Relaxed structures: Pnnm NiSb2(110) on P42/mnm ZnSb2O6(101)

3 cells of NiSb2(110) on 2 of ZnSb2O6(101), with [1-1-1] along [010]; the film is strained by +4.5% and −1.2% in the plane and −0.4% along its normal. The learned potential PET-MAD placed the film on the substrate, for up to three pairs of terminations. DFT then relaxed up to 6 Å on each side of the interface, with the rest of the substrate held and the rest of the film rigid, and the same atoms of each slab alone.

The interface (18 Ni, 120 O, 76 Sb and 20 Zn atoms), relaxed in r2SCAN+rVV10:
234
Lattice="-9.3351 0 0 -4.6675 -10.4047 0 0 0 46.08" pbc="T T F"
O -9.878 -10.145 6.566
O -5.21 -10.145 6.566
O -8.227 -6.68 6.725
O -3.559 -6.68 6.725
Zn -9.175 -8.329 6.969
Zn -4.508 -8.329 6.969
O -10.195 -2.47 7.917
O -5.527 -2.47 7.917
O -10.724 -7.707 8.135
O -6.056 -7.707 8.135
Sb -9.416 -0.681 8.14
Sb -4.749 -0.681 8.14
Sb -11.873 -5.995 8.177
Sb -7.205 -5.995 8.177
O -7.944 -4.211 8.182
O -3.276 -4.211 8.182
O -12.859 -9.495 8.314
O -8.192 -9.495 8.314
O -10.278 -5.274 9.16
O -5.611 -5.274 9.16
Sb -9.342 -3.51 9.388
Sb -4.675 -3.51 9.388
O -8.376 -1.728 9.506
O -3.709 -1.728 9.506
O -5.969 -0.028 9.498
O -1.301 -0.028 9.498
Sb -11.618 -8.724 9.597
Sb -6.951 -8.724 9.597
O -7.935 -6.987 9.701
O -3.268 -6.987 9.701
O -10.257 -8.084 10.849
O -5.59 -8.084 10.849
O -6.06 -2.953 10.76
O -1.392 -2.953 10.76
Zn -9.348 -6.224 10.928
Zn -4.681 -6.224 10.928
Zn -7.016 -1.116 10.904
Zn -2.348 -1.116 10.904
O -8.414 -4.413 10.95
O -3.747 -4.413 10.95
O -12.582 -9.649 11.054
O -7.915 -9.649 11.054
O -10.792 -5.626 12.185
O -6.125 -5.626 12.185
O -5.561 -0.433 12.209
O -0.894 -0.433 12.209
Sb -9.335 -9.044 12.292
Sb -4.668 -9.044 12.292
Sb -7.001 -3.841 12.292
Sb -2.334 -3.841 12.292
O -8.405 -7.303 12.458
O -3.737 -7.303 12.458
O -7.931 -2.1 12.458
O -3.264 -2.1 12.458
O -10.739 -8.369 13.524
O -6.071 -8.369 13.524
O -10.265 -3.166 13.524
O -5.598 -3.166 13.524
Sb -11.669 -6.628 13.69
Sb -7.001 -6.628 13.69
Sb -9.335 -1.425 13.69
Sb -4.668 -1.425 13.69
O -13.118 -10.04 13.782
O -8.45 -10.04 13.782
O -7.886 -4.838 13.782
O -3.218 -4.838 13.782
O -10.265 -6.043 14.968
O -5.598 -6.043 14.968
O -6.071 -0.841 14.968
O -1.404 -0.841 14.968
Zn -11.669 -9.39 15.077
Zn -7.001 -9.39 15.077
Zn -9.335 -4.188 15.077
Zn -4.667 -4.188 15.077
O -12.599 -7.534 15.186
O -7.931 -7.534 15.186
O -8.405 -2.332 15.186
O -3.738 -2.332 15.186
O -10.22 -8.74 16.372
O -5.552 -8.74 16.372
O -10.784 -3.538 16.372
O -6.117 -3.538 16.372
Sb -9.335 -6.95 16.463
Sb -4.668 -6.95 16.463
Sb -7.001 -1.748 16.463
Sb -2.334 -1.748 16.463
O -8.405 -5.209 16.63
O -3.737 -5.209 16.63
O -7.931 -0.007 16.63
O -3.264 -0.007 16.63
O -10.739 -6.275 17.695
O -6.071 -6.275 17.695
O -5.598 -1.073 17.695
O -0.93 -1.073 17.695
Sb -9.335 -9.736 17.862
Sb -4.668 -9.736 17.862
Sb -7.001 -4.534 17.862
Sb -2.334 -4.534 17.862
O -8.45 -7.946 17.953
O -3.783 -7.946 17.953
O -7.886 -2.744 17.953
O -3.218 -2.744 17.953
O -10.739 -9.152 19.139
O -6.071 -9.152 19.139
O -10.265 -3.95 19.139
O -5.598 -3.95 19.139
Zn -11.669 -7.296 19.248
Zn -7.001 -7.296 19.248
Zn -9.335 -2.094 19.248
Zn -4.668 -2.094 19.248
O -7.931 -5.441 19.358
O -3.264 -5.441 19.358
O -8.405 -0.238 19.358
O -3.737 -0.238 19.358
O -10.22 -6.646 20.544
O -5.552 -6.646 20.544
O -6.117 -1.444 20.544
O -1.449 -1.444 20.544
Sb -11.669 -10.059 20.635
Sb -7.001 -10.059 20.635
Sb -9.335 -4.856 20.635
Sb -4.668 -4.856 20.635
O -12.599 -8.318 20.801
O -7.931 -8.318 20.801
O -8.405 -3.115 20.801
O -3.738 -3.115 20.801
O -10.265 -9.383 21.867
O -5.598 -9.383 21.867
O -10.739 -4.181 21.867
O -6.071 -4.181 21.867
Sb -4.683 -7.647 22.033
Sb -6.991 -2.442 22.016
Sb -2.337 -2.437 22.021
Sb -9.325 -7.642 22.057
O -3.797 -5.86 22.119
O -8.447 -5.848 22.141
O -7.88 -0.656 22.119
O -3.229 -0.651 22.119
O -6.075 -7.056 23.345
O -5.607 -1.869 23.312
O -0.935 -1.814 23.293
Zn -13.947 -10.371 23.429
Zn -9.386 -10.396 23.42
O -10.698 -7.052 23.384
Zn -6.956 -5.217 23.436
Zn -2.386 -5.24 23.375
O -8.372 -8.555 23.55
O -13.05 -8.54 23.492
O -7.928 -3.374 23.484
O -3.281 -3.365 23.491
O -10.342 -4.449 24.641
O -6.043 -9.75 24.75
Sb -9.293 -2.714 24.73
O -10.744 -9.727 24.783
O -5.568 -4.563 24.819
Sb -4.652 -2.801 24.784
Sb -11.706 -7.977 24.859
Sb -6.991 -7.959 24.879
O -3.701 -1.054 24.894
O -8.3 -1.034 24.94
O -7.995 -6.237 25.047
O -3.283 -6.221 24.983
Sb -9.53 -5.539 26.019
O -5.7 -7.253 26.131
O -8.442 -3.837 26.12
O -5.917 -2.015 26.066
O -1.241 -1.982 26.051
Sb -2.399 -0.343 26.103
O -12.698 -8.943 26.247
O -10.384 -7.247 26.188
Sb -4.673 -5.607 26.329
O -3.708 -3.708 26.292
Sb -7.036 -0.299 26.302
O -7.864 -8.98 26.359
Zn -6.972 -3.242 27.208
Zn -2.177 -3.139 27.384
O -6.074 -4.88 27.621
O -10.458 -4.808 27.562
O -7.898 -1.528 27.688
O -2.941 -1.12 27.76
Sb -10.943 -9.542 28.888
Sb -3.401 -6.275 28.914
Sb -4.806 -2.64 29.276
Ni -10.404 -5.083 29.482
Ni -5.653 -5.088 29.507
Ni -7.195 -1.525 29.492
Ni -3.987 -8.658 29.559
Ni -8.735 -8.547 29.594
Ni -2.482 -1.69 29.566
Sb -6.362 -7.606 29.792
Sb -9.552 -0.587 29.933
Sb -8.048 -4.042 30.011
Sb -9.794 -6.879 31.078
Sb -2.008 -3.504 31.147
Sb -3.544 -0.007 31.12
Sb -4.638 -4.656 31.719
Sb -6.152 -1.183 31.734
Sb -12.363 -8.124 31.787
Sb -6.438 -7.566 32.703
Sb -8.008 -4.08 32.841
Sb -9.565 -0.609 32.812
Ni -11.88 -9.979 33.429
Ni -7.229 -9.98 33.408
Ni -8.781 -6.512 33.384
Ni -4.106 -6.513 33.416
Ni -10.351 -3.043 33.421
Ni -5.67 -3.046 33.419
Sb -9.547 -8.937 33.97
Sb -11.103 -5.469 33.97
Sb -3.324 -2.001 33.97
Sb -12.927 -8.364 35.121
Sb -5.148 -4.896 35.121
Sb -6.704 -1.427 35.121
Sb -6.176 -9.518 35.707
Sb -7.731 -6.05 35.707
Sb -9.287 -2.581 35.707
Sb -9.575 -8.954 36.991
Sb -11.13 -5.486 36.991
Sb -3.351 -2.018 36.991
Ni -11.916 -7.917 37.34
Ni -7.212 -7.901 37.303
Ni -8.768 -4.433 37.303
Ni -4.137 -4.449 37.34
Ni -5.693 -0.981 37.34
Ni -0.989 -0.965 37.303
Sb -12.649 -10.329 38.031
Sb -4.87 -6.86 38.031
Sb -6.426 -3.392 38.031
Sb -6.606 -9.712 39.022
Sb -8.162 -6.244 39.022
Sb -9.718 -2.776 39.022
Sb -10.819 -7.446 39.547
Sb -3.04 -3.978 39.547
Sb -4.595 -0.509 39.547

The strained slab of Pnnm NiSb2(110) alone (18 Ni and 36 Sb atoms), relaxed in r2SCAN+rVV10:
54
Lattice="-9.3351 0 0 -4.6675 -10.4047 0 0 0 24" pbc="T T F"
Sb -11.164 -9.618 6.706
Sb -3.384 -6.15 6.706
Sb -4.94 -2.682 6.706
Ni -4.096 -8.559 7.31
Ni -5.651 -5.091 7.31
Ni -7.207 -1.622 7.31
Ni -8.887 -8.598 7.353
Ni -10.443 -5.129 7.353
Ni -2.663 -1.661 7.353
Sb -6.48 -7.542 7.495
Sb -8.036 -4.073 7.495
Sb -9.592 -0.605 7.495
Sb -9.85 -6.946 8.846
Sb -2.071 -3.477 8.846
Sb -3.627 -0.009 8.846
Sb -12.412 -8.119 9.486
Sb -4.633 -4.651 9.486
Sb -6.189 -1.183 9.486
Sb -6.46 -7.545 10.404
Sb -8.016 -4.077 10.404
Sb -9.572 -0.609 10.404
Ni -11.899 -9.969 11.143
Ni -7.232 -9.966 11.103
Ni -8.788 -6.498 11.103
Ni -4.119 -6.501 11.143
Ni -10.344 -3.03 11.103
Ni -5.675 -3.033 11.143
Sb -9.56 -8.923 11.669
Sb -11.116 -5.455 11.669
Sb -3.336 -1.987 11.669
Sb -12.939 -8.35 12.821
Sb -5.16 -4.882 12.821
Sb -6.716 -1.414 12.821
Sb -6.188 -9.504 13.406
Sb -7.744 -6.035 13.406
Sb -9.3 -2.567 13.406
Sb -9.587 -8.94 14.691
Sb -11.143 -5.472 14.691
Sb -3.364 -2.004 14.691
Ni -11.929 -7.903 15.04
Ni -7.224 -7.887 15.003
Ni -8.78 -4.419 15.003
Ni -4.149 -4.435 15.04
Ni -5.705 -0.967 15.04
Ni -1.001 -0.951 15.003
Sb -12.661 -10.315 15.731
Sb -4.882 -6.846 15.731
Sb -6.438 -3.378 15.731
Sb -6.618 -9.698 16.721
Sb -8.174 -6.23 16.721
Sb -9.73 -2.762 16.721
Sb -10.831 -7.432 17.246
Sb -3.052 -3.964 17.246
Sb -4.608 -0.495 17.246

The interface (18 Ni, 120 O, 76 Sb and 20 Zn atoms), relaxed in r2SCAN+rVV10:
234
Lattice="-9.3351 0 0 -4.6675 -10.4047 0 0 0 48" pbc="T T F"
O -9.878 -10.145 7.399
O -5.21 -10.145 7.399
O -8.227 -6.68 7.559
O -3.559 -6.68 7.559
Zn -9.175 -8.329 7.803
Zn -4.508 -8.329 7.803
O -10.195 -2.47 8.75
O -5.527 -2.47 8.75
O -10.724 -7.707 8.969
O -6.056 -7.707 8.969
Sb -11.873 -5.995 9.01
Sb -7.205 -5.995 9.01
O -7.944 -4.211 9.016
O -3.276 -4.211 9.016
Sb -9.416 -0.681 8.973
Sb -4.749 -0.681 8.973
O -12.859 -9.495 9.147
O -8.192 -9.495 9.147
O -10.278 -5.274 9.993
O -5.611 -5.274 9.993
Sb -9.342 -3.51 10.222
Sb -4.675 -3.51 10.222
O -8.376 -1.728 10.339
O -3.709 -1.728 10.339
O -5.969 -0.028 10.331
O -1.301 -0.028 10.331
Sb -11.618 -8.724 10.431
Sb -6.951 -8.724 10.431
O -7.935 -6.987 10.534
O -3.268 -6.987 10.534
O -6.06 -2.953 11.593
O -1.392 -2.953 11.593
O -10.257 -8.084 11.683
O -5.59 -8.084 11.683
Zn -7.016 -1.116 11.737
Zn -2.348 -1.116 11.737
Zn -9.348 -6.224 11.762
Zn -4.681 -6.224 11.762
O -8.414 -4.413 11.783
O -3.747 -4.413 11.783
O -12.582 -9.649 11.887
O -7.915 -9.649 11.887
O -10.792 -5.626 13.018
O -6.125 -5.626 13.018
O -5.561 -0.433 13.042
O -0.894 -0.433 13.042
Sb -9.335 -9.044 13.125
Sb -4.668 -9.044 13.125
Sb -7.001 -3.841 13.125
Sb -2.334 -3.841 13.125
O -8.405 -7.303 13.292
O -3.737 -7.303 13.292
O -7.931 -2.1 13.292
O -3.264 -2.1 13.292
O -10.739 -8.369 14.357
O -6.071 -8.369 14.357
O -10.265 -3.166 14.357
O -5.598 -3.166 14.357
Sb -11.669 -6.628 14.524
Sb -7.001 -6.628 14.524
Sb -9.335 -1.425 14.524
Sb -4.668 -1.425 14.524
O -13.118 -10.04 14.615
O -8.45 -10.04 14.615
O -7.886 -4.838 14.615
O -3.218 -4.838 14.615
O -10.265 -6.043 15.801
O -5.598 -6.043 15.801
O -6.071 -0.841 15.801
O -1.404 -0.841 15.801
Zn -11.669 -9.39 15.91
Zn -7.001 -9.39 15.91
Zn -9.335 -4.188 15.91
Zn -4.667 -4.188 15.91
O -12.599 -7.534 16.019
O -7.931 -7.534 16.019
O -8.405 -2.332 16.019
O -3.738 -2.332 16.019
O -10.22 -8.74 17.205
O -5.552 -8.74 17.205
O -10.784 -3.538 17.205
O -6.117 -3.538 17.205
Sb -9.335 -6.95 17.297
Sb -4.668 -6.95 17.297
Sb -7.001 -1.748 17.297
Sb -2.334 -1.748 17.297
O -8.405 -5.209 17.463
O -3.737 -5.209 17.463
O -7.931 -0.007 17.463
O -3.264 -0.007 17.463
O -10.739 -6.275 18.528
O -6.071 -6.275 18.528
O -5.598 -1.073 18.528
O -0.93 -1.073 18.528
Sb -9.335 -9.736 18.695
Sb -4.668 -9.736 18.695
Sb -7.001 -4.534 18.695
Sb -2.334 -4.534 18.695
O -8.45 -7.946 18.786
O -3.783 -7.946 18.786
O -7.886 -2.744 18.786
O -3.218 -2.744 18.786
O -10.739 -9.152 19.973
O -6.071 -9.152 19.973
O -10.265 -3.95 19.973
O -5.598 -3.95 19.973
Zn -11.669 -7.296 20.082
Zn -7.001 -7.296 20.082
Zn -9.335 -2.094 20.082
Zn -4.668 -2.094 20.082
O -7.931 -5.441 20.191
O -3.264 -5.441 20.191
O -8.405 -0.238 20.191
O -3.737 -0.238 20.191
O -10.22 -6.646 21.377
O -5.552 -6.646 21.377
O -6.117 -1.444 21.377
O -1.449 -1.444 21.377
Sb -11.669 -10.059 21.468
Sb -7.001 -10.059 21.468
Sb -9.335 -4.856 21.468
Sb -4.668 -4.856 21.468
O -12.599 -8.318 21.635
O -7.931 -8.318 21.635
O -8.405 -3.115 21.635
O -3.738 -3.115 21.635
O -10.265 -9.383 22.7
O -5.598 -9.383 22.7
O -10.739 -4.181 22.7
O -6.071 -4.181 22.7
Sb -6.992 -2.442 22.845
Sb -9.324 -7.643 22.886
Sb -4.685 -7.649 22.859
Sb -2.333 -2.435 22.858
O -3.8 -5.859 22.955
O -8.448 -5.846 22.976
O -7.879 -0.657 22.961
O -3.221 -0.649 22.965
O -5.598 -1.87 24.129
O -0.914 -1.819 24.132
O -6.074 -7.065 24.175
O -10.695 -7.046 24.208
Zn -2.373 -5.232 24.2
Zn -13.939 -10.373 24.285
Zn -9.388 -10.396 24.253
O -13.061 -8.543 24.324
Zn -6.951 -5.235 24.252
O -7.896 -3.371 24.35
O -3.277 -3.356 24.336
O -8.377 -8.554 24.39
O -10.318 -4.44 25.478
O -6.066 -9.769 25.585
O -10.758 -9.722 25.584
Sb -4.686 -2.815 25.607
Sb -9.259 -2.696 25.577
Sb -11.71 -7.984 25.666
Sb -6.986 -7.971 25.709
O -5.576 -4.594 25.656
O -3.263 -6.217 25.796
O -3.749 -1.057 25.776
O -8.293 -1.007 25.849
O -7.981 -6.236 25.884
Sb -9.527 -5.555 26.852
O -5.99 -2.073 26.873
O -1.233 -1.962 26.875
O -10.377 -7.266 27.004
O -5.687 -7.273 26.96
Sb -2.416 -0.362 26.956
O -12.672 -8.893 27.107
Sb -4.655 -5.636 27.141
O -8.525 -3.825 27.064
O -3.728 -3.697 27.107
O -7.862 -9 27.216
Sb -6.976 -0.235 27.204
Zn -7.002 -3.246 28.095
Zn -2.117 -3.152 28.131
O -10.613 -4.891 28.41
O -6.12 -4.916 28.458
O -7.918 -1.534 28.619
O -2.873 -1.289 28.651
Sb -10.126 -9.119 29.452
Sb -2.852 -5.838 29.487
Sb -4.536 -2.162 29.675
Sb -4.59 -8.617 30.411
Sb -6.072 -5.12 30.516
Sb -7.714 -1.507 30.634
Ni -11.495 -7.6 31.048
Ni -3.643 -4.046 31.072
Ni -6.748 -7.487 31.19
Ni -8.276 -3.974 31.165
Ni -0.629 -0.489 31.243
Ni -5.337 -0.485 31.254
Sb -9.093 -6.411 31.427
Sb -7.631 -9.867 31.522
Sb -10.63 -2.974 31.458
Sb -3.138 -5.9 32.801
Sb -4.725 -2.421 32.811
Sb -11.021 -9.283 32.858
Sb -5.732 -7.049 33.393
Sb -7.323 -3.58 33.411
Sb -8.917 -0.064 33.423
Sb -7.615 -9.925 34.443
Sb -9.163 -6.468 34.385
Sb -1.377 -3.004 34.41
Ni -9.921 -8.879 35.082
Ni -5.257 -8.88 35.083
Ni -11.477 -5.411 35.082
Ni -6.813 -5.412 35.083
Ni -8.369 -1.944 35.083
Ni -3.698 -1.943 35.082
Sb -12.238 -7.834 35.734
Sb -4.459 -4.366 35.734
Sb -6.015 -0.898 35.734
Sb -6.306 -7.267 36.763
Sb -7.862 -3.799 36.763
Sb -9.418 -0.331 36.763
Sb -8.888 -8.423 37.346
Sb -10.444 -4.955 37.346
Sb -2.665 -1.487 37.346
Sb -12.207 -7.822 38.642
Sb -4.428 -4.354 38.642
Sb -5.984 -0.886 38.642
Ni -12.983 -10.251 38.9
Ni -5.204 -6.782 38.9
Ni -6.759 -3.314 38.9
Ni -8.309 -10.247 38.963
Ni -9.865 -6.779 38.963
Ni -2.085 -3.31 38.963
Sb -5.972 -9.205 39.69
Sb -7.528 -5.736 39.69
Sb -9.084 -2.268 39.69
Sb -8.784 -8.377 40.639
Sb -10.34 -4.909 40.639
Sb -2.561 -1.441 40.639

The strained slab of Pnnm NiSb2(110) alone (18 Ni and 36 Sb atoms), relaxed in r2SCAN+rVV10:
54
Lattice="-9.3351 0 0 -4.6675 -10.4047 0 0 0 25.6" pbc="T T F"
Sb -10.912 -9.283 7.207
Sb -4.762 -2.421 7.263
Sb -11.045 -5.18 7.58
Sb -7.626 -1.448 7.964
Sb -4.431 -8.515 8.249
Sb -6.187 -5.015 8.162
Ni -11.468 -7.45 8.934
Ni -6.712 -7.486 8.901
Ni -8.571 -4.132 8.923
Ni -3.71 -3.987 8.945
Ni -5.296 -0.539 8.925
Ni -0.563 -0.445 8.953
Sb -7.613 -9.899 9.161
Sb -9.059 -6.614 9.306
Sb -1.432 -2.804 9.34
Sb -10.925 -9.294 10.564
Sb -3.224 -5.854 10.559
Sb -4.773 -2.377 10.567
Sb -7.385 -3.581 11.049
Sb -5.772 -7.013 11.125
Sb -8.838 -0.044 11.118
Sb -7.617 -9.916 12.125
Sb -9.169 -6.445 12.216
Sb -1.403 -2.982 12.23
Ni -9.929 -8.861 12.818
Ni -5.265 -8.862 12.819
Ni -11.485 -5.393 12.818
Ni -6.821 -5.394 12.819
Ni -8.376 -1.926 12.819
Ni -3.705 -1.925 12.818
Sb -12.246 -7.816 13.47
Sb -4.466 -4.348 13.47
Sb -6.022 -0.879 13.47
Sb -6.314 -7.249 14.498
Sb -7.87 -3.781 14.498
Sb -9.426 -0.313 14.498
Sb -8.896 -8.405 15.082
Sb -10.452 -4.937 15.082
Sb -2.672 -1.468 15.082
Sb -12.215 -7.804 16.378
Sb -4.436 -4.336 16.378
Sb -5.991 -0.868 16.378
Ni -12.99 -10.232 16.636
Ni -5.211 -6.764 16.636
Ni -6.767 -3.296 16.636
Ni -8.316 -10.229 16.699
Ni -9.872 -6.76 16.699
Ni -2.093 -3.292 16.699
Sb -5.98 -9.186 17.426
Sb -7.535 -5.718 17.426
Sb -9.091 -2.25 17.426
Sb -8.792 -8.359 18.374
Sb -10.348 -4.891 18.374
Sb -2.568 -1.423 18.374

The interface (18 Ni, 120 O, 76 Sb and 20 Zn atoms), relaxed in r2SCAN+rVV10:
234
Lattice="-9.3351 0 0 -4.6675 -10.4047 0 0 0 46.08" pbc="T T F"
O -9.878 -10.145 6.519
O -5.21 -10.145 6.519
O -8.227 -6.68 6.679
O -3.559 -6.68 6.679
Zn -9.175 -8.329 6.923
Zn -4.508 -8.329 6.923
O -10.195 -2.47 7.87
O -5.527 -2.47 7.87
O -10.724 -7.707 8.089
O -6.056 -7.707 8.089
Sb -11.873 -5.995 8.13
Sb -7.205 -5.995 8.13
O -7.944 -4.211 8.136
O -3.276 -4.211 8.136
Sb -9.416 -0.681 8.093
Sb -4.749 -0.681 8.093
O -12.859 -9.495 8.267
O -8.192 -9.495 8.267
O -10.278 -5.274 9.113
O -5.611 -5.274 9.113
Sb -9.342 -3.51 9.342
Sb -4.675 -3.51 9.342
O -8.376 -1.728 9.459
O -3.709 -1.728 9.459
O -5.969 -0.028 9.451
O -1.301 -0.028 9.451
Sb -11.618 -8.724 9.551
Sb -6.951 -8.724 9.551
O -7.935 -6.987 9.654
O -3.268 -6.987 9.654
O -6.06 -2.953 10.713
O -1.392 -2.953 10.713
O -10.257 -8.084 10.803
O -5.59 -8.084 10.803
Zn -9.348 -6.224 10.882
Zn -4.681 -6.224 10.882
O -8.414 -4.413 10.903
O -3.747 -4.413 10.903
Zn -7.016 -1.116 10.857
Zn -2.348 -1.116 10.857
O -12.582 -9.649 11.007
O -7.915 -9.649 11.007
O -10.792 -5.626 12.138
O -6.125 -5.626 12.138
Sb -9.335 -9.044 12.245
Sb -4.668 -9.044 12.245
Sb -7.001 -3.841 12.245
Sb -2.334 -3.841 12.245
O -5.561 -0.433 12.162
O -0.894 -0.433 12.162
O -8.405 -7.303 12.412
O -3.737 -7.303 12.412
O -7.931 -2.1 12.412
O -3.264 -2.1 12.412
O -10.739 -8.369 13.477
O -6.071 -8.369 13.477
O -10.265 -3.166 13.477
O -5.598 -3.166 13.477
Sb -11.669 -6.628 13.644
Sb -7.001 -6.628 13.644
Sb -9.335 -1.425 13.644
Sb -4.668 -1.425 13.644
O -13.118 -10.04 13.735
O -8.45 -10.04 13.735
O -7.886 -4.838 13.735
O -3.218 -4.838 13.735
O -10.265 -6.043 14.921
O -5.598 -6.043 14.921
O -6.071 -0.841 14.921
O -1.404 -0.841 14.921
Zn -11.669 -9.39 15.03
Zn -7.001 -9.39 15.03
Zn -9.335 -4.188 15.03
Zn -4.667 -4.188 15.03
O -12.599 -7.534 15.139
O -7.931 -7.534 15.139
O -8.405 -2.332 15.139
O -3.738 -2.332 15.139
O -10.22 -8.74 16.325
O -5.552 -8.74 16.325
O -10.784 -3.538 16.325
O -6.117 -3.538 16.325
Sb -9.335 -6.95 16.417
Sb -4.668 -6.95 16.417
Sb -7.001 -1.748 16.417
Sb -2.334 -1.748 16.417
O -8.405 -5.209 16.583
O -3.737 -5.209 16.583
O -7.931 -0.007 16.583
O -3.264 -0.007 16.583
O -10.739 -6.275 17.648
O -6.071 -6.275 17.648
O -5.598 -1.073 17.648
O -0.93 -1.073 17.648
Sb -9.335 -9.736 17.815
Sb -4.668 -9.736 17.815
Sb -7.001 -4.534 17.815
Sb -2.334 -4.534 17.815
O -8.45 -7.946 17.906
O -3.783 -7.946 17.906
O -7.886 -2.744 17.906
O -3.218 -2.744 17.906
O -10.739 -9.152 19.092
O -6.071 -9.152 19.092
O -10.265 -3.95 19.092
O -5.598 -3.95 19.092
Zn -11.669 -7.296 19.202
Zn -7.001 -7.296 19.202
Zn -9.335 -2.094 19.202
Zn -4.668 -2.094 19.202
O -7.931 -5.441 19.311
O -3.264 -5.441 19.311
O -8.405 -0.238 19.311
O -3.737 -0.238 19.311
O -10.22 -6.646 20.497
O -5.552 -6.646 20.497
O -6.117 -1.444 20.497
O -1.449 -1.444 20.497
Sb -11.669 -10.059 20.588
Sb -7.001 -10.059 20.588
Sb -9.335 -4.856 20.588
Sb -4.668 -4.856 20.588
O -12.599 -8.318 20.755
O -7.931 -8.318 20.755
O -8.405 -3.115 20.755
O -3.738 -3.115 20.755
O -10.265 -9.383 21.82
O -5.598 -9.383 21.82
O -10.739 -4.181 21.82
O -6.071 -4.181 21.82
Sb -9.325 -7.63 21.99
Sb -4.648 -7.632 21.999
Sb -7.019 -2.449 21.97
Sb -2.333 -2.449 21.985
O -8.434 -5.842 22.057
O -3.767 -5.841 22.069
O -7.899 -0.658 22.072
O -3.215 -0.666 22.066
Zn -4.716 -10.384 23.34
O -6.045 -7.057 23.268
O -10.696 -6.996 23.285
O -5.648 -1.857 23.267
O -0.962 -1.876 23.322
Zn -4.673 -0.004 23.295
O -8.363 -8.584 23.419
Zn -11.637 -5.182 23.412
Zn -6.975 -5.218 23.384
O -13.022 -8.544 23.476
O -7.956 -3.365 23.474
O -3.281 -3.379 23.469
O -6.093 -9.757 24.722
O -10.664 -9.65 24.659
Sb -4.709 -2.798 24.724
Sb -7.029 -7.954 24.754
Sb -11.658 -7.857 24.797
O -8.051 -6.255 24.788
O -5.649 -4.536 24.818
Sb -9.281 -2.745 24.796
O -3.745 -1.055 24.79
O -3.357 -6.185 24.869
O -8.403 -0.969 24.855
O -10.304 -4.449 25.064
O -5.969 -1.897 25.997
Sb -7.018 -0.247 25.958
O -5.831 -7.25 26.082
O -10.443 -7.156 26.129
O -1.312 -1.872 26.125
Sb -2.542 -0.307 26.064
O -12.546 -8.929 26.23
O -7.998 -8.94 26.192
Sb -4.705 -5.656 26.283
O -8.356 -3.461 26.336
O -3.848 -3.533 26.282
Sb -9.103 -5.725 26.416
Zn -2.054 -3.62 26.745
Zn -6.916 -2.86 27.493
O -3.406 -0.793 27.721
O -7.308 -0.773 27.805
O -10.873 -4.889 28.043
O -6.176 -4.409 28.226
Sb -11.875 -6.37 28.886
Sb -13.377 -10.036 28.958
Sb -9.842 -2.348 29.099
Sb -7.106 -8.006 29.539
Sb -3.14 -1.358 29.635
Sb -5.001 -4.869 29.727
Sb -9.959 -8.769 30.409
Sb -8.552 -5.478 30.638
Sb -6.907 -1.916 30.839
Ni -12.302 -9.905 31.244
Ni -4.5 -2.933 31.242
Ni -7.625 -9.849 31.27
Ni -10.849 -6.467 31.274
Ni -6.134 -6.45 31.337
Ni -9.199 -2.997 31.399
Sb -3.791 -7.54 31.822
Sb -2.171 -4.049 31.808
Sb -0.629 -0.525 31.791
Sb -7.159 -8.045 32.979
Sb -5.565 -4.578 32.975
Sb -4.02 -1.076 32.951
Sb -11.283 -10.364 33.507
Sb -9.747 -6.891 33.5
Sb -8.128 -3.433 33.571
Sb -3.799 -7.442 34.7
Sb -2.243 -3.974 34.7
Sb -0.687 -0.506 34.7
Ni -10.792 -8.496 35.241
Ni -9.236 -5.028 35.241
Ni -7.68 -1.559 35.241
Ni -6.137 -8.48 35.261
Ni -4.582 -5.012 35.261
Ni -3.026 -1.543 35.261
Sb -8.457 -9.527 35.947
Sb -6.901 -6.059 35.947
Sb -5.345 -2.591 35.947
Sb -11.879 -10.089 36.913
Sb -10.323 -6.621 36.913
Sb -8.767 -3.153 36.913
Sb -5.122 -8.932 37.527
Sb -3.566 -5.464 37.527
Sb -2.01 -1.996 37.527
Sb -8.447 -9.533 38.849
Sb -6.891 -6.065 38.849
Sb -5.335 -2.596 38.849
Ni -4.498 -7.129 39.031
Ni -2.943 -3.661 39.031
Ni -1.387 -0.192 39.031
Ni -9.287 -7.076 39.099
Ni -7.731 -3.608 39.099
Ni -6.175 -0.14 39.099
Sb -11.558 -8.142 39.621
Sb -10.002 -4.674 39.621
Sb -8.446 -1.205 39.621

The strained slab of Pnnm NiSb2(110) alone (18 Ni and 36 Sb atoms), relaxed in r2SCAN+rVV10:
54
Lattice="-9.3351 0 0 -4.6675 -10.4047 0 0 0 24" pbc="T T F"
Sb -13.465 -9.846 6.746
Sb -11.556 -5.677 6.676
Sb -10.264 -2.848 6.695
Sb -6.555 -8.335 7.234
Sb -4.965 -4.839 7.234
Sb -3.47 -1.461 7.269
Sb -9.953 -8.906 8.439
Sb -8.404 -5.445 8.484
Sb -6.854 -1.971 8.467
Ni -12.245 -9.924 8.945
Ni -10.72 -6.497 8.944
Ni -7.616 -9.974 8.96
Ni -5.996 -6.494 8.956
Ni -9.163 -3.046 8.979
Ni -4.503 -3.02 9.015
Sb -0.609 -0.625 9.284
Sb -3.688 -7.538 9.387
Sb -2.169 -4.071 9.371
Sb -7.08 -8.116 10.599
Sb -5.56 -4.633 10.63
Sb -4.011 -1.143 10.63
Sb -9.649 -6.948 11.165
Sb -8.125 -3.478 11.195
Sb -6.578 -0.013 11.176
Sb -3.749 -7.494 12.349
Sb -2.193 -4.025 12.349
Sb -0.637 -0.557 12.349
Ni -10.742 -8.547 12.89
Ni -6.087 -8.531 12.91
Ni -9.186 -5.079 12.89
Ni -4.531 -5.063 12.91
Ni -7.63 -1.611 12.89
Ni -2.975 -1.595 12.91
Sb -8.407 -9.578 13.596
Sb -6.851 -6.11 13.596
Sb -5.295 -2.642 13.596
Sb -11.829 -10.141 14.562
Sb -10.273 -6.673 14.562
Sb -8.717 -3.204 14.562
Sb -5.072 -8.983 15.176
Sb -3.516 -5.515 15.176
Sb -1.96 -2.047 15.176
Sb -8.397 -9.584 16.499
Sb -6.841 -6.116 16.499
Sb -5.285 -2.647 16.499
Ni -4.448 -7.18 16.68
Ni -9.236 -7.127 16.748
Ni -7.681 -3.659 16.748
Ni -2.892 -3.712 16.68
Ni -6.125 -0.191 16.748
Ni -1.336 -0.244 16.68
Sb -11.507 -8.193 17.271
Sb -9.951 -4.725 17.271
Sb -8.396 -1.257 17.271
